Relaxed structures: Fm-3m Cu(100) on I41md TaAs(001)

9 cells of Cu(100) on 5 of TaAs(001), with [01-1] along [2-10]; the film is strained by +1.5% and +1.5% in the plane and −2.2% along its normal. The learned potential PET-MAD placed the film on the substrate, for up to three pairs of terminations. DFT then relaxed up to 6 Å on each side of the interface, with the rest of the substrate held and the rest of the film rigid, and the same atoms of each slab alone.

The interface (As20Cu63Ta20), relaxed in r2SCAN+rVV10:
103
Lattice="3.4374 6.8749 0 -6.8749 3.4374 0 0 0 35.84" pbc="T T F"
As 0.003 1.709 6.89
As -3.434 5.146 6.89
As 0.003 5.146 6.89
As -3.434 8.584 6.89
As 0.003 8.584 6.89
Ta -5.15 3.426 7.848
Ta -1.712 3.426 7.848
Ta -5.15 6.864 7.848
Ta -1.712 6.864 7.848
Ta 1.725 6.864 7.848
As -6.871 3.435 9.853
As -3.433 3.435 9.853
As 0.004 3.435 9.853
As -3.433 6.873 9.853
As 0.004 6.873 9.853
Ta -1.715 1.717 10.835
Ta -5.152 5.155 10.835
Ta -1.715 5.155 10.835
Ta 1.722 5.155 10.835
Ta -1.715 8.592 10.835
As -5.151 3.44 12.777
As -1.718 3.443 12.777
As -5.149 6.867 12.777
As -1.716 6.869 12.777
As 1.723 6.873 12.777
Ta -3.432 1.723 13.733
Ta -0.002 1.717 13.732
Ta 0.01 5.154 13.732
Ta -3.435 8.586 13.734
Ta -3.434 5.154 13.767
As -1.704 1.753 15.706
As -1.673 5.146 15.721
As 1.71 5.121 15.707
As -5.193 5.166 15.721
As -1.714 8.594 15.692
Ta 0.003 3.436 16.631
Ta -3.495 3.464 16.594
Ta -3.372 6.851 16.592
Ta 0.035 6.941 16.601
Ta -3.464 10.247 16.603
Cu -1.11 1.195 18.635
Cu -2.23 4.58 18.631
Cu -4.6 5.736 18.639
Cu 1.151 5.696 18.631
Cu -3.416 2.175 18.767
Cu -5.59 3.445 18.789
Cu -1.248 6.876 18.795
Cu -3.418 8.145 18.765
Cu 0.026 3.443 19.037
Cu 0.619 1.675 20.518
Cu -1.748 2.846 20.503
Cu -3.941 4.023 20.474
Cu 1.792 4.041 20.505
Cu -0.577 5.209 20.517
Cu -2.892 6.296 20.476
Cu 2.873 6.351 20.468
Cu 0.606 7.41 20.469
Cu -1.699 8.599 20.531
Cu -1.128 1.154 22.227
Cu -3.416 2.281 22.221
Cu -5.697 3.442 22.226
Cu 0.022 3.443 22.198
Cu -2.268 4.591 22.229
Cu -4.564 5.731 22.229
Cu 1.17 5.731 22.228
Cu -1.136 6.881 22.226
Cu -3.416 8.041 22.221
Cu 0.594 1.724 23.968
Cu -1.697 2.87 23.968
Cu -3.989 4.015 23.968
Cu 1.74 4.015 23.968
Cu -0.552 5.161 23.968
Cu -2.843 6.307 23.968
Cu 2.886 6.307 23.968
Cu 0.594 7.453 23.968
Cu -1.697 8.599 23.968
Cu -1.125 1.151 25.68
Cu -3.417 2.297 25.68
Cu -5.708 3.443 25.68
Cu 0.021 3.443 25.68
Cu -2.271 4.588 25.68
Cu -4.562 5.734 25.68
Cu 1.167 5.734 25.68
Cu -1.125 6.88 25.68
Cu -3.417 8.026 25.68
Cu 0.592 1.722 27.423
Cu -1.7 2.868 27.423
Cu -3.991 4.013 27.423
Cu 1.738 4.013 27.423
Cu -0.554 5.159 27.423
Cu -2.846 6.305 27.423
Cu 2.883 6.305 27.423
Cu 0.592 7.451 27.423
Cu -1.7 8.597 27.423
Cu -1.127 1.148 29.102
Cu -3.418 2.294 29.102
Cu -5.71 3.44 29.102
Cu 0.019 3.44 29.102
Cu -2.272 4.586 29.102
Cu -4.564 5.731 29.102
Cu 1.165 5.731 29.102
Cu -1.127 6.877 29.102
Cu -3.418 8.023 29.102

The strained slab of Fm-3m Cu(100) alone (Cu63), relaxed in r2SCAN+rVV10:
63
Lattice="3.4374 6.8749 0 -6.8749 3.4374 0 0 0 24" pbc="T T F"
Cu -1.123 1.154 6.796
Cu -3.415 2.3 6.796
Cu -5.707 3.446 6.796
Cu 0.023 3.446 6.796
Cu -2.269 4.592 6.796
Cu -4.56 5.737 6.796
Cu 1.169 5.737 6.796
Cu -1.122 6.883 6.796
Cu -3.414 8.029 6.796
Cu 0.596 1.727 8.488
Cu -1.696 2.873 8.488
Cu -3.987 4.019 8.488
Cu 1.742 4.019 8.488
Cu -0.55 5.164 8.488
Cu -2.841 6.31 8.488
Cu 2.887 6.311 8.488
Cu 0.596 7.456 8.488
Cu -1.696 8.602 8.488
Cu -1.123 1.155 10.239
Cu -3.414 2.3 10.239
Cu -5.706 3.446 10.239
Cu 0.023 3.446 10.239
Cu -2.268 4.592 10.239
Cu -4.56 5.738 10.239
Cu 1.169 5.738 10.239
Cu -1.123 6.883 10.239
Cu -3.414 8.029 10.239
Cu 0.596 1.728 12.001
Cu -1.695 2.873 12.001
Cu -3.987 4.019 12.001
Cu 1.742 4.019 12.001
Cu -0.55 5.165 12.001
Cu -2.841 6.311 12.001
Cu 2.888 6.311 12.001
Cu 0.596 7.457 12.001
Cu -1.695 8.602 12.001
Cu -1.123 1.155 13.714
Cu -3.415 2.301 13.714
Cu -5.706 3.446 13.714
Cu 0.023 3.446 13.714
Cu -2.269 4.592 13.714
Cu -4.56 5.738 13.714
Cu 1.169 5.738 13.714
Cu -1.123 6.884 13.714
Cu -3.415 8.03 13.714
Cu 0.594 1.726 15.457
Cu -1.698 2.871 15.457
Cu -3.989 4.017 15.457
Cu 1.74 4.017 15.457
Cu -0.552 5.163 15.457
Cu -2.844 6.309 15.457
Cu 2.885 6.309 15.457
Cu 0.594 7.455 15.457
Cu -1.698 8.601 15.457
Cu -1.125 1.152 17.136
Cu -3.416 2.298 17.136
Cu -5.708 3.443 17.136
Cu 0.021 3.443 17.136
Cu -2.27 4.589 17.136
Cu -4.562 5.735 17.136
Cu 1.167 5.735 17.136
Cu -1.125 6.881 17.136
Cu -3.416 8.027 17.136
